Relaxed point defects in As8S9 (P2/c)

Each is one defect in a periodic cell, named by the atoms that it adds and removes. Nearby atoms may have rearranged, and its site needn't be the most stable one. Unless it was free, the lattice is the bulk crystal's, which may come from another functional.

One interstitial H atom (As32HS36, charge +1), loosely relaxed in r2SCAN+rVV10:
69
Lattice="7.829 0 8.9054 1.9837 9.7436 -8.9626 -1.9837 9.7436 8.9626" pbc="T T T"
S 1.593 10.67 -6.708
As 1.27 12.196 -4.851
S 2.536 6.451 -3.219
As 4.265 9.985 -2.877
S 0.541 13.955 -2.382
S 0.453 4.219 -2.05
As 6.526 9.988 -1.69
S 3.087 11.367 -1.557
As 2.016 15.359 -1.396
As 1.94 5.7 -1.2
As 4.472 12.85 -0.579
As 0.324 7.631 -0.523
As 0.356 17.167 -0.504
S 3.831 8.159 -0.135
S 6.027 11.33 0.067
As 5.332 6.593 0.501
S 1.541 12.922 1.169
S 1.563 3.116 1.265
S 6.732 8.039 1.523
As 3.305 9.491 1.618
S 4.41 5.445 2.217
S -0.464 5.572 2.203
H 8.116 10.329 2.225
S 4.411 15.19 2.223
S -0.488 10.574 2.263
As 5.552 9.432 2.829
S 2.102 8.116 2.921
S 2.09 17.823 2.923
S 7.231 12.969 3.142
As 0.979 13.842 3.138
As 0.982 4.173 3.187
As 3.492 6.632 3.907
As 3.481 16.356 3.925
As -0.635 11.988 4.001
S 2.788 1.574 4.328
S 2.799 11.332 4.316
S 5.034 8.13 4.593
S 5.009 17.887 4.584
As 8.481 7.391 4.9
As 4.333 3.096 4.985
As 4.324 12.855 4.988
S 0.586 6.617 5.641
As 6.879 15.421 5.653
As 6.822 5.603 5.827
S 5.74 1.621 5.96
S 5.721 11.384 5.976
As 2.276 10.016 6.08
S 8.325 8.91 6.549
S 3.395 4.271 6.673
S 3.394 14.03 6.676
As 4.531 9.992 7.285
S 1.092 11.4 7.39
S 6.247 6.656 7.722
S 6.296 16.213 7.66
As 2.488 12.857 8.381
S 1.803 8.141 8.821
S 4.012 11.324 9.034
As 7.484 2.4 9.287
As 7.463 11.962 9.408
As 3.332 6.619 9.478
As 5.859 4.212 10.166
As 5.83 13.824 10.234
S 4.731 8.076 10.471
As 1.302 9.466 10.579
S 7.319 15.25 11.127
As 3.554 9.461 11.782
S 5.281 12.932 12.217
As 6.504 7.585 13.871
S 6.327 8.903 15.677

One interstitial H atom (As32HS36, charge -1), loosely relaxed in r2SCAN+rVV10:
69
Lattice="7.829 0 8.9054 1.9837 9.7436 -8.9626 -1.9837 9.7436 8.9626" pbc="T T T"
S 1.543 10.548 -6.774
As 1.276 11.886 -4.996
S 2.432 6.514 -3.423
As 4.334 10.004 -2.903
As 6.603 10.095 -1.739
S 3.097 11.37 -1.628
As 2.022 5.638 -1.396
As 1.926 15.457 -1.309
As 4.46 12.874 -0.653
As 0.291 17.35 -0.616
As 0.508 7.542 -0.467
S 3.91 8.199 -0.117
S 6.034 11.404 0.004
As 5.534 6.683 0.411
S 6.986 8.251 1.094
S 1.6 12.686 1.19
S 1.582 3.225 1.298
As 3.621 9.488 1.728
S -0.322 15.223 2.008
S 4.441 15.263 2.175
S 4.863 5.741 2.347
H 6.269 10.334 2.832
S 2.181 8.164 2.873
As 5.806 8.865 2.919
S 2.073 17.883 2.873
As 1.053 13.796 3.064
S 7.222 12.846 3.165
As 0.914 4.045 3.28
As 3.478 16.421 3.862
As 3.334 6.533 3.952
As -0.677 12.101 4.023
S 2.811 1.591 4.28
S 2.813 11.287 4.337
S 5.011 17.945 4.525
As 4.303 3.179 4.906
As 8.297 7.47 4.924
As 4.317 12.839 4.967
S 4.425 7.664 5.446
As 6.904 15.423 5.604
S 0.605 6.593 5.703
S 5.756 1.757 5.882
As 6.669 5.688 5.916
S 5.719 11.389 5.982
As 2.28 10.01 6.125
S 3.342 4.325 6.607
S 8.315 8.912 6.643
S 8.322 14.014 6.64
S 3.386 14.059 6.618
S 8.275 4.248 6.761
As 4.518 10.042 7.321
S 1.06 11.475 7.377
S 6.256 16.385 7.514
S 6.371 6.617 7.947
As 2.438 12.951 8.364
S 1.81 8.199 8.784
S 3.967 11.439 9.057
As 7.56 2.264 9.387
As 3.37 6.695 9.428
As 7.478 11.812 9.448
As 5.953 13.818 10.096
As 5.871 4.079 10.206
S 4.731 8.179 10.44
As 1.278 9.532 10.529
S 7.291 5.483 11.244
S 7.243 10.559 11.297
As 3.522 9.551 11.739
S 5.321 13.115 12.133
As 6.576 7.53 13.788
S 6.349 8.984 15.489

One interstitial H atom (As32HS36, atomic moments summing to 0.6 μB), relaxed in r2SCAN+rVV10:
69
Lattice="7.829 0 8.9054 1.9837 9.7436 -8.9626 -1.9837 9.7436 8.9626" pbc="T T T"
S 1.573 10.519 -6.749
As 1.309 11.867 -4.971
S 2.497 6.542 -3.33
As 4.313 10.013 -2.912
S 0.57 14.022 -2.342
S 0.496 4.226 -2.159
As 6.57 10.072 -1.728
S 3.091 11.381 -1.618
As 1.987 5.68 -1.321
As 1.98 15.465 -1.348
As 4.453 12.883 -0.636
As 0.307 17.309 -0.59
As 0.36 7.546 -0.491
S 3.911 8.19 -0.174
S 6.006 11.382 0.025
As 5.505 6.66 0.377
S 7.012 8.145 1.138
S 1.594 12.782 1.18
S 1.554 3.238 1.29
As 3.484 9.506 1.627
S -0.365 15.251 2.091
S 4.441 15.239 2.213
S 4.738 5.669 2.291
S 2.152 8.139 2.838
As 5.637 8.88 2.828
S 2.079 17.871 2.901
As 1.044 13.819 3.096
H 6.298 10.213 3.18
S 7.215 12.759 3.195
As 0.893 4.066 3.268
As 3.439 6.617 3.915
As 3.484 16.413 3.894
As -0.652 12.059 3.999
S 2.808 1.598 4.283
S 2.811 11.333 4.335
S 5.016 17.937 4.557
As 4.314 3.161 4.921
As 8.383 7.444 4.914
S 4.829 8.076 4.919
As 4.321 12.874 4.995
As 6.948 15.429 5.576
S 0.633 6.663 5.683
As 6.792 5.601 5.838
S 5.747 1.733 5.918
S 5.71 11.422 6.027
As 2.259 10.055 6.113
S 3.352 4.318 6.611
S 8.26 8.9 6.62
S 3.359 14.069 6.644
As 4.492 10.068 7.346
S 1.053 11.457 7.395
S 6.288 16.323 7.523
S 6.283 6.555 7.807
As 2.428 12.94 8.377
S 1.816 8.187 8.814
S 3.959 11.429 9.075
As 7.544 2.231 9.408
As 7.486 11.89 9.414
As 3.36 6.673 9.473
As 5.928 13.852 10.145
As 5.824 4.014 10.23
S 4.734 8.154 10.468
As 1.286 9.52 10.56
S 7.283 10.573 11.222
S 7.213 5.457 11.258
As 3.533 9.534 11.768
S 5.315 13.059 12.154
As 6.578 7.591 13.808
S 6.329 8.99 15.549

One interstitial Ni atom (As32NiS36, charge +2), loosely relaxed in r2SCAN+rVV10:
69
Lattice="7.829 0 8.9054 1.9837 9.7436 -8.9626 -1.9837 9.7436 8.9626" pbc="T T T"
As 1.475 12.228 -4.811
S 2.391 6.188 -3.499
As 4.278 9.837 -2.855
S 0.617 8.795 -2.54
S 0.802 14.159 -1.991
As 6.5 10 -1.617
S 2.997 11.175 -1.582
As 1.892 5.495 -1.408
As 2.358 15.82 -1.287
As 0.472 7.558 -0.67
As 4.286 12.737 -0.616
As 0.68 17.628 -0.598
S 3.887 8.1 -0.149
Ni 0.003 14.611 0.005
S 5.926 11.373 0.09
As 5.526 6.736 0.557
S 1.133 12.971 0.967
S 1.556 2.981 1.178
S 6.816 8.297 1.523
As 3.316 9.472 1.56
S -0.235 5.583 2.098
S 4.364 15.122 2.1
S 4.661 5.53 2.265
S -0.416 10.469 2.497
S 9.192 10.683 2.483
As 5.537 9.638 2.797
S 2.086 17.776 2.825
S 2.188 8.082 2.902
As 1.181 4.126 3.061
As 0.805 13.851 3.11
S 7.419 13.293 3.446
As 3.382 16.218 3.815
As 3.649 6.687 3.924
As -0.706 12.02 4.113
S 2.899 11.57 4.25
S 2.728 1.441 4.334
S 5.102 8.292 4.571
As 8.339 7.254 4.749
S 4.931 17.647 4.653
As 4.18 3.044 4.983
As 4.444 13.001 5.093
S 0.706 6.691 5.567
As 6.655 5.61 5.845
As 7.021 15.362 5.807
As 2.243 10.181 5.918
S 5.64 1.649 6.003
S 5.75 11.451 6.078
S 3.168 4.201 6.641
S 8.067 4.149 6.809
S 3.464 14.11 6.801
As 4.437 10.029 7.231
S 1.025 11.5 7.258
S 6.272 6.751 7.728
S 6.701 16.25 7.949
As 2.379 12.903 8.385
S 2.042 8.228 8.809
S 3.807 11.257 9.06
As 3.469 6.574 9.472
As 7.154 11.594 9.505
As 7.355 2.177 9.576
As 5.479 13.403 10.198
As 5.936 4.239 10.317
S 4.817 7.975 10.607
As 1.41 9.461 10.635
S 7.033 15.064 10.906
As 3.602 9.295 11.95
S 5.137 12.786 12.305
As 6.545 7.45 13.762
S 6.261 9.008 15.373

One interstitial Ni atom (As32NiS36), loosely relaxed in r2SCAN+rVV10:
69
Lattice="7.829 0 8.9054 1.9837 9.7436 -8.9626 -1.9837 9.7436 8.9626" pbc="T T T"
As 1.29 12.014 -4.955
S 2.569 6.583 -3.274
As 4.307 9.928 -2.933
S 0.506 4.241 -2.247
S 3.021 11.287 -1.706
As 6.5 10.041 -1.624
As 1.967 5.676 -1.315
As 1.88 15.427 -1.001
As 4.299 12.864 -0.737
As 0.324 7.545 -0.535
As 0.272 17.427 -0.459
S 3.828 8.136 -0.128
S 5.885 11.404 0.059
Ni 3.041 14.204 0.52
As 5.347 6.607 0.556
S 1.548 3.142 1.209
S 1.697 12.775 1.442
S 6.732 8.076 1.548
As 3.293 9.487 1.601
S 4.379 15.166 1.952
S -0.479 5.517 2.212
S 9.271 10.591 2.223
S -0.404 15.231 2.232
S 4.413 5.455 2.26
S -0.483 10.559 2.276
As 5.531 9.47 2.831
S 2.075 17.897 2.792
S 2.082 8.119 2.916
As 0.969 4.088 3.159
S 7.239 12.988 3.216
As 0.943 13.8 3.328
As 3.385 16.329 3.713
As 3.456 6.645 3.929
As -0.758 11.962 4.018
S 2.826 1.527 4.278
S 2.844 11.347 4.323
S 4.982 17.725 4.495
S 4.998 8.159 4.596
As 4.346 3.061 4.94
As 8.496 7.505 4.881
As 4.364 12.886 4.975
As 6.863 5.644 5.702
S 0.625 6.418 5.925
As 6.879 15.398 5.858
S 5.733 1.634 5.997
S 5.766 11.428 5.982
As 2.322 10.038 6.087
S 3.33 4.264 6.561
S 8.303 8.928 6.607
S 3.419 14.076 6.646
S -1.418 8.952 6.678
S 8.248 13.995 6.943
As 4.566 10.056 7.296
S 1.115 11.445 7.357
S 6.268 6.58 7.652
S 6.217 16.48 7.717
As 2.495 12.911 8.353
S 1.862 8.264 8.76
S 4.033 11.399 9.032
As 3.397 6.709 9.318
As 7.465 2.219 9.415
As 7.584 11.944 9.432
As 5.849 4.117 10.198
As 5.958 13.833 10.158
S 4.795 8.104 10.427
As 1.391 9.554 10.556
As 3.61 9.402 11.809
S 5.236 12.946 12.089
As 6.645 7.405 13.964

One interstitial Ni atom (As32NiS36, charge +1, atomic moments summing to 0.9 μB), relaxed in r2SCAN+rVV10:
69
Lattice="7.829 0 8.9054 1.9837 9.7436 -8.9626 -1.9837 9.7436 8.9626" pbc="T T T"
As 1.303 12.002 -4.983
S 2.578 6.62 -3.28
As 4.274 9.948 -2.934
S 0.531 4.26 -2.274
S 3.001 11.364 -1.741
As 6.458 10.066 -1.607
As 1.989 5.687 -1.326
As 1.804 15.365 -1.069
As 4.341 12.902 -0.837
As 0.348 7.548 -0.525
As 0.266 17.392 -0.432
S 3.8 8.186 -0.132
S 5.856 11.48 0.054
As 5.329 6.657 0.531
Ni 3.057 14.232 0.54
S 1.564 3.133 1.184
S 6.714 8.126 1.526
S 1.625 12.862 1.456
As 3.284 9.513 1.622
S 4.444 15.155 2.026
S -0.427 5.526 2.217
S 4.407 5.487 2.228
S 9.258 10.593 2.181
S -0.445 10.561 2.3
S -0.492 15.233 2.269
As 5.53 9.509 2.837
S 2.077 17.84 2.776
S 2.072 8.136 2.921
As 1.004 4.065 3.144
S 7.26 13.008 3.214
As 0.877 13.836 3.377
As 3.374 16.299 3.758
As 3.466 6.669 3.908
As -0.769 11.95 4.052
S 2.826 1.509 4.257
S 2.838 11.363 4.329
S 4.948 17.727 4.524
S 5.004 8.18 4.585
As 4.366 3.036 4.881
As 8.501 7.549 4.887
As 4.374 12.879 4.99
As 6.883 5.67 5.692
As 6.844 15.395 5.838
S 0.645 6.332 5.922
S 5.715 1.625 6.005
S 5.777 11.409 5.977
As 2.322 10.034 6.08
S 3.368 4.293 6.492
S 8.317 8.953 6.63
S -1.355 8.898 6.71
S 3.442 14.062 6.672
S 8.177 13.939 6.922
As 4.571 10.034 7.283
S 1.13 11.428 7.376
S 6.292 6.586 7.652
S 6.213 16.471 7.712
As 2.511 12.894 8.376
S 1.9 8.185 8.765
S 4.046 11.365 9.035
As 3.464 6.668 9.345
As 7.469 2.241 9.39
As 7.549 11.935 9.452
As 5.88 4.152 10.204
As 5.903 13.803 10.186
S 4.807 8.068 10.488
As 1.385 9.499 10.532
As 3.583 9.39 11.82
S 5.211 12.892 12.112
As 6.67 7.359 13.981

One interstitial Ni atom (As32NiS36, charge +4), loosely relaxed in r2SCAN+rVV10:
69
Lattice="7.829 0 8.9054 1.9837 9.7436 -8.9626 -1.9837 9.7436 8.9626" pbc="T T T"
As 1.448 12.276 -5.033
S 2.636 6.756 -3.452
As 4.184 10.065 -2.776
S 0.667 4.195 -2.671
S 0.448 13.403 -1.995
As 2.101 5.575 -1.613
As 6.449 9.962 -1.582
S 3.045 11.341 -1.338
As 2.055 14.888 -1.173
As 0.422 7.321 -0.595
As 0.502 16.799 -0.311
S 3.654 8.106 -0.197
As 4.437 12.723 -0.249
S 6.036 11.225 0.241
As 5.183 6.591 0.366
S 1.569 3.172 0.965
S 6.662 7.982 1.341
S 1.204 13.305 1.425
As 3.216 9.41 1.604
S 4.462 15.487 1.861
S -0.341 5.67 1.991
S 4.393 5.383 2.151
S 9.267 10.729 2.25
As 5.552 9.411 2.659
S 2.327 18.32 2.737
As 1.129 4.236 2.886
S 2.071 7.993 2.925
S 7.357 13.273 3.24
As 0.322 13.659 3.52
As 3.269 16.431 3.539
As 3.503 6.555 3.91
S 2.457 11.257 4.102
S 5.087 8.07 4.46
As 4.022 12.831 4.519
S 2.727 1.82 4.556
As 8.505 7.733 4.908
S 4.825 17.392 4.89
S 5.633 11.409 5.231
As 4.276 3.289 5.337
As 6.983 5.724 5.481
S 0.458 5.861 5.726
As 2.25 9.92 5.907
As 6.697 14.897 6.065
S 5.655 1.682 6.161
S 3.26 14.003 6.317
As 4.7 9.974 6.657
S 8.301 8.965 6.757
S -1.435 8.384 6.859
S 3.364 4.32 7.112
S 1.206 11.242 7.4
S 6.366 6.382 7.533
As 2.553 12.862 8.132
S 6.352 15.842 8.068
S 4.551 11.611 8.342
As 7.161 12.862 9.233
S 2.893 9.045 9.295
As 7.404 2.263 9.375
As 3.889 6.992 9.647
Ni 4.839 9.987 9.795
As 5.894 4.274 10.149
S 6.94 10.712 10.234
As 5.201 14.111 10.538
S 5.191 8.241 11.094
As 1.932 10.062 11.224
S 6.688 15.252 11.711
S 4.693 12.52 12.052
As 6.673 11.523 12.383
As 3.865 9.298 12.738
As 6.365 6.903 14.076

One interstitial O atom (As32OS36, charge -2), relaxed in r2SCAN+rVV10:
69
Lattice="7.829 0 8.9054 1.9837 9.7436 -8.9626 -1.9837 9.7436 8.9626" pbc="T T T"
S 1.633 10.603 -6.622
As 1.446 12.073 -4.933
S 2.544 6.615 -3.315
As 4.29 10.209 -2.527
S 0.51 9.005 -2.282
S 0.517 13.939 -2.239
As 6.673 10.07 -1.634
As 1.975 5.712 -1.339
As 1.964 15.368 -1.273
S 3.269 11.391 -0.918
As 0.364 7.599 -0.535
As 0.286 17.234 -0.524
S 3.82 8.009 -0.145
S 6.42 11.104 0.341
As 5.292 6.42 0.468
As 4.698 12.593 0.549
S 1.685 3.201 1.234
S 1.439 12.943 1.214
S 6.712 7.813 1.509
As 3.236 9.296 1.644
S -0.431 5.554 2.133
S 4.413 5.257 2.198
O 4.376 11.937 2.21
S 4.444 15.348 2.25
As 5.556 9.28 2.768
S 2.068 7.819 2.891
S 2.119 17.984 2.98
As 1.04 4.182 3.144
S 7.366 12.981 3.193
As 0.856 13.804 3.2
As 3.487 6.404 3.922
As -0.814 11.952 3.933
As 3.524 16.518 3.954
S 2.437 11.094 4.086
As 4.12 12.614 4.056
S 4.967 7.987 4.56
S 5.081 18.03 4.573
S 2.698 1.776 4.657
As 8.47 7.571 4.898
As 4.246 3.4 5.269
S 5.572 11.361 5.385
As 6.839 5.718 5.728
S 0.615 6.536 5.747
As 6.888 15.343 5.686
S 5.743 1.78 6.019
As 2.146 10.019 6.039
S 3.29 14.006 6.252
S 8.314 4.286 6.662
S 3.529 4.386 7.015
As 4.52 10.153 6.967
S 1.075 11.473 7.338
S 6.241 16.27 7.621
S 6.283 6.656 7.692
As 2.548 13.085 8.054
S 4.097 11.499 8.715
S 1.785 8.258 8.853
As 7.365 12.038 9.349
As 7.633 2.2 9.446
As 3.35 6.744 9.464
As 5.965 4.065 10.152
As 5.779 13.902 10.204
S 4.743 8.221 10.421
As 1.306 9.608 10.599
S 7.195 10.586 11.058
S 7.255 15.284 11.199
As 3.588 9.595 11.768
S 5.138 12.951 12.128
As 6.557 7.469 13.871
S 6.323 8.885 15.595

One interstitial O atom (As32OS36), loosely relaxed in r2SCAN+rVV10:
69
Lattice="7.829 0 8.9054 1.9837 9.7436 -8.9626 -1.9837 9.7436 8.9626" pbc="T T T"
S 1.427 10.622 -6.397
As 1.376 12.269 -4.869
S 2.478 6.159 -3.35
As 4.346 9.939 -2.87
As 6.562 10.048 -1.618
S 3.077 11.281 -1.598
As 1.859 5.637 -1.263
As 1.867 15.417 -1.215
As 0.424 7.845 -0.934
As 4.374 12.826 -0.593
As 0.393 17.483 -0.644
S 3.869 8.017 -0.165
S 5.955 11.367 0.11
O 0.574 8.865 0.352
As 5.465 6.595 0.582
S 1.615 2.907 1.2
S 1.58 12.552 1.204
As 3.19 9.354 1.533
S 6.742 8.173 1.561
S -0.248 5.511 1.883
S -0.156 15.251 1.921
S 4.538 15.257 2.24
S 4.55 5.451 2.3
As 5.425 9.539 2.775
S 2.065 7.976 2.912
S 2.106 17.83 2.898
As 1.12 4.134 3.017
As 1.188 13.819 3.016
S 7.357 13.242 3.214
As 3.523 6.63 3.95
As 3.528 16.406 3.912
As -0.593 12.33 4.173
S 2.841 1.56 4.349
S 2.828 11.301 4.321
S 5.008 8.213 4.566
S 5.029 17.957 4.57
As 8.457 7.159 4.686
As 4.338 3.107 5.017
As 4.337 12.857 4.953
S 0.518 6.277 5.678
As 6.651 5.712 5.904
As 6.752 15.403 5.851
S 5.768 1.686 6.023
S 8.456 8.948 6.008
S 5.738 11.453 6.018
As 2.324 9.996 6.095
S -1.37 8.892 6.404
S 3.33 14.052 6.598
S 3.328 4.26 6.687
S 8.001 4.291 7.042
S 8.109 14.004 6.968
S 1.059 11.375 7.339
As 4.535 10.111 7.363
S 6.176 7.04 7.633
S 6.253 16.605 7.682
As 2.377 12.922 8.304
S 1.902 8.143 8.812
S 3.926 11.462 9.067
As 7.475 2.007 9.546
As 3.486 6.69 9.522
As 7.392 11.728 9.62
As 5.999 4.076 10.097
As 6.017 13.874 10.177
S 4.794 8.231 10.517
As 1.303 9.471 10.537
S 7.19 10.666 11.593
As 3.52 9.573 11.788
S 5.411 13.382 12.29
As 6.511 7.272 13.756

One interstitial O atom (As32OS36, charge -1, atomic moments summing to 0.6 μB), loosely relaxed in r2SCAN+rVV10:
69
Lattice="7.829 0 8.9054 1.9837 9.7436 -8.9626 -1.9837 9.7436 8.9626" pbc="T T T"
As 1.345 12.244 -4.852
S 2.464 6.012 -3.41
As 4.322 9.923 -2.89
As 6.519 10.022 -1.606
S 3.038 11.255 -1.623
As 1.999 5.318 -1.318
As 1.846 15.423 -1.183
As 0.616 7.978 -0.838
As 0.383 17.508 -0.663
As 4.325 12.802 -0.612
S 3.914 8.039 -0.139
S 5.916 11.361 0.109
O 0.599 9.21 0.294
As 5.49 6.602 0.614
S 1.515 12.488 1.143
S 1.631 2.889 1.247
As 3.244 9.408 1.534
S 6.787 8.154 1.606
S -0.165 15.232 1.821
S -0.223 5.498 1.904
S 4.563 15.25 2.214
S 4.522 5.464 2.309
S 9.231 10.61 2.514
As 5.463 9.514 2.818
S 2.097 17.814 2.84
S 2.077 8.033 2.887
As 1.181 13.82 2.929
As 1.11 4.112 3.061
S 7.355 13.238 3.194
As 3.504 16.385 3.867
As 3.499 6.659 3.951
As -0.597 12.383 4.161
S 2.847 1.553 4.342
S 2.853 11.325 4.321
S 5 8.205 4.604
S 4.993 17.941 4.559
As 8.436 7.097 4.744
As 4.351 3.092 5.033
As 4.359 12.87 4.979
S 0.5 6.268 5.702
As 6.739 15.411 5.85
S 8.481 8.969 5.926
S 5.749 1.648 6.048
As 6.664 5.741 6.079
As 2.329 10.022 6.095
S 5.742 11.459 6.056
S -1.364 8.902 6.376
S 3.333 14.087 6.581
S 3.306 4.241 6.688
S 7.995 4.163 7.024
S 8.084 14.019 6.989
S 1.031 11.396 7.301
As 4.52 10.132 7.404
S 6.241 16.629 7.671
S 6.266 7.108 7.776
As 2.284 13.008 8.273
S 1.946 8.125 8.781
S 3.866 11.481 9.071
As 3.546 6.687 9.507
As 7.49 2.009 9.56
As 7.309 11.66 9.613
As 6.022 4.091 10.083
As 5.978 13.857 10.132
S 4.815 8.24 10.538
As 1.318 9.453 10.494
S 7.138 10.673 11.633
As 3.511 9.568 11.786
S 5.414 13.444 12.274
As 6.509 7.264 13.747

One interstitial Na atom (As32NaS36, charge +1), loosely relaxed in r2SCAN+rVV10:
69
Lattice="7.829 0 8.9054 1.9837 9.7436 -8.9626 -1.9837 9.7436 8.9626" pbc="T T T"
S 1.499 10.434 -6.704
As 1.271 11.848 -4.975
S 2.569 6.535 -3.282
As 4.258 9.976 -2.884
S 0.533 13.961 -2.255
As 6.516 9.97 -1.692
S 3.068 11.377 -1.596
As 1.957 5.638 -1.325
As 1.979 15.389 -1.283
As 0.326 7.512 -0.607
As 4.46 12.834 -0.595
As 0.319 17.248 -0.491
S 3.783 8.177 -0.117
S 5.984 11.295 0.059
As 5.291 6.613 0.501
S 1.574 12.995 1.191
S 1.567 3.059 1.26
S 6.73 8.031 1.482
As 3.385 9.55 1.633
S 4.363 5.461 2.221
Na -0.487 8.021 2.221
S 4.521 15.205 2.229
S -0.481 10.748 2.261
As 5.637 9.447 2.831
S 2.09 17.781 2.932
S 2.176 8.206 2.987
As 0.987 13.948 3.136
As 0.953 3.949 3.227
S 7.223 12.805 3.164
As 3.513 6.638 3.936
As 3.54 16.364 3.913
As -0.654 12.134 4.03
S 2.815 1.548 4.323
S 2.799 11.396 4.317
S 5.045 17.924 4.55
S 5.071 8.138 4.585
As 8.503 7.468 4.865
As 4.344 3.076 4.988
As 4.336 12.903 4.994
As 6.856 5.624 5.698
S 0.6 6.562 5.723
As 6.884 15.369 5.725
S 5.745 1.617 5.985
S 5.73 11.421 5.974
As 2.266 10.066 6.069
S 8.311 8.92 6.578
S 8.306 4.213 6.684
S 3.393 4.255 6.661
S 3.389 14.073 6.675
As 4.522 10.049 7.275
S 1.092 11.441 7.39
S 6.247 6.573 7.641
S 6.262 16.301 7.665
As 2.479 12.908 8.385
S 1.79 8.129 8.803
S 4.01 11.38 9.032
As 7.533 2.079 9.41
As 3.352 6.628 9.445
As 7.497 12.09 9.36
As 5.848 3.925 10.15
As 5.84 13.92 10.205
S 4.663 8.198 10.415
As 1.236 9.442 10.557
S 7.308 5.334 11.135
S 7.326 15.34 11.106
As 3.479 9.558 11.77
S 5.265 13.022 12.18
As 6.519 7.489 13.943
S 6.329 8.926 15.635

One interstitial Na atom (As32NaS36, charge -1), loosely relaxed in r2SCAN+rVV10:
69
Lattice="7.829 0 8.9054 1.9837 9.7436 -8.9626 -1.9837 9.7436 8.9626" pbc="T T T"
As 1.27 12.035 -4.986
S 2.613 6.642 -3.182
As 4.164 10.127 -2.824
S 0.609 4.18 -2.37
As 6.425 10.099 -1.642
S 2.973 11.532 -1.489
As 1.913 15.398 -1.528
As 1.959 5.629 -1.302
As 0.333 17.32 -0.655
As 0.227 7.415 -0.522
As 4.389 12.993 -0.533
S 3.796 8.167 -0.156
S 5.894 11.445 0.136
As 5.332 6.633 0.47
S 1.539 3.097 1.173
Na 2.093 15.921 1.44
S 6.738 8.085 1.465
S 1.612 12.972 1.458
As 3.304 9.487 1.607
S -0.43 10.495 2.112
S 4.445 5.444 2.18
S 9.245 10.576 2.218
S -0.549 15.14 2.519
S 4.54 15.547 2.493
As 5.56 9.455 2.8
S 2.117 8.079 2.901
As 0.956 4.091 3.097
S 7.222 13.005 3.17
S 2.154 17.964 3.323
As 0.878 13.653 3.487
As 3.509 6.601 3.886
As -0.772 11.714 3.966
S 2.826 11.236 4.332
S 2.74 1.651 4.368
As 3.525 16.555 4.428
S 5.054 8.111 4.546
S 5.05 18.089 4.828
As 8.561 7.545 4.92
As 4.338 12.817 4.927
As 4.235 3.206 5.007
S 0.462 6.595 5.497
As 6.974 5.592 5.561
As 6.702 15.47 5.678
S 5.787 11.366 5.874
S 5.633 1.783 6.054
As 2.384 9.899 6.125
S 3.375 13.956 6.649
S 8.194 14.011 6.573
S 3.317 4.398 6.684
S 8.271 8.888 6.697
As 4.672 9.969 7.263
S 1.173 11.277 7.416
S 6.253 6.423 7.502
S 6.237 16.358 7.7
As 2.548 12.775 8.38
S 1.854 8.021 8.778
S 4.135 11.299 8.995
As 3.46 6.561 9.347
As 7.447 2.179 9.392
As 7.626 12.036 9.408
As 5.832 4.094 10.133
S 4.873 8.059 10.087
As 5.892 13.774 10.262
As 1.468 9.331 10.707
S 7.34 5.506 11.027
As 3.705 9.261 11.732
S 5.207 12.706 12.104
As 6.348 7.535 13.749
S 6.32 8.976 15.493

One interstitial Na atom (As32NaS36, atomic moments summing to 0.5 μB), relaxed in r2SCAN+rVV10:
69
Lattice="7.829 0 8.9054 1.9837 9.7436 -8.9626 -1.9837 9.7436 8.9626" pbc="T T T"
As 1.3 12.001 -5.003
S 2.614 6.695 -3.228
As 4.193 10.128 -2.86
S 0.634 4.219 -2.381
As 6.447 10.112 -1.659
S 3.007 11.506 -1.521
As 1.883 15.399 -1.515
As 2.015 5.655 -1.334
As 0.277 17.323 -0.674
As 0.292 7.436 -0.503
As 4.399 12.964 -0.526
S 3.813 8.169 -0.16
S 5.917 11.419 0.119
As 5.345 6.634 0.47
S 1.544 3.145 1.162
Na 1.992 15.85 1.418
S 6.746 8.085 1.474
S 1.587 12.939 1.473
As 3.316 9.473 1.615
S 4.45 5.443 2.171
S 9.283 10.57 2.179
S 4.464 15.366 2.484
As 5.572 9.456 2.812
S 2.112 8.07 2.898
As 0.959 4.094 3.109
S 7.235 12.958 3.173
S 2.178 17.965 3.205
As 0.848 13.635 3.499
As 3.513 6.597 3.876
As -0.817 11.713 3.986
S 2.828 11.233 4.333
As 3.569 16.532 4.295
S 2.783 1.686 4.352
S 5.045 8.113 4.553
S 5.133 18.075 4.687
As 8.534 7.598 4.926
As 4.277 3.238 5.025
As 4.354 12.787 4.953
S 0.507 6.573 5.526
As 6.968 5.637 5.613
As 6.753 15.438 5.621
S 5.784 11.332 5.925
S 5.671 1.795 6.05
As 2.361 9.907 6.111
S 3.394 13.95 6.649
S 8.205 13.987 6.565
S 3.325 4.392 6.718
S 8.276 8.922 6.721
As 4.632 9.954 7.282
S 1.15 11.281 7.407
S 6.284 6.445 7.585
S 6.211 16.357 7.606
As 2.517 12.785 8.373
S 1.831 8.031 8.868
S 4.095 11.303 9.011
As 7.471 2.2 9.373
As 7.585 12.015 9.437
As 3.43 6.554 9.48
As 5.838 4.084 10.151
S 4.819 8.069 10.307
As 5.869 13.78 10.267
As 1.394 9.433 10.649
S 7.353 10.474 11.048
S 7.323 5.507 11.063
S 7.259 15.136 11.439
As 3.669 9.437 11.721
S 5.173 12.721 12.111
As 6.419 7.516 13.721
S 6.333 8.952 15.465
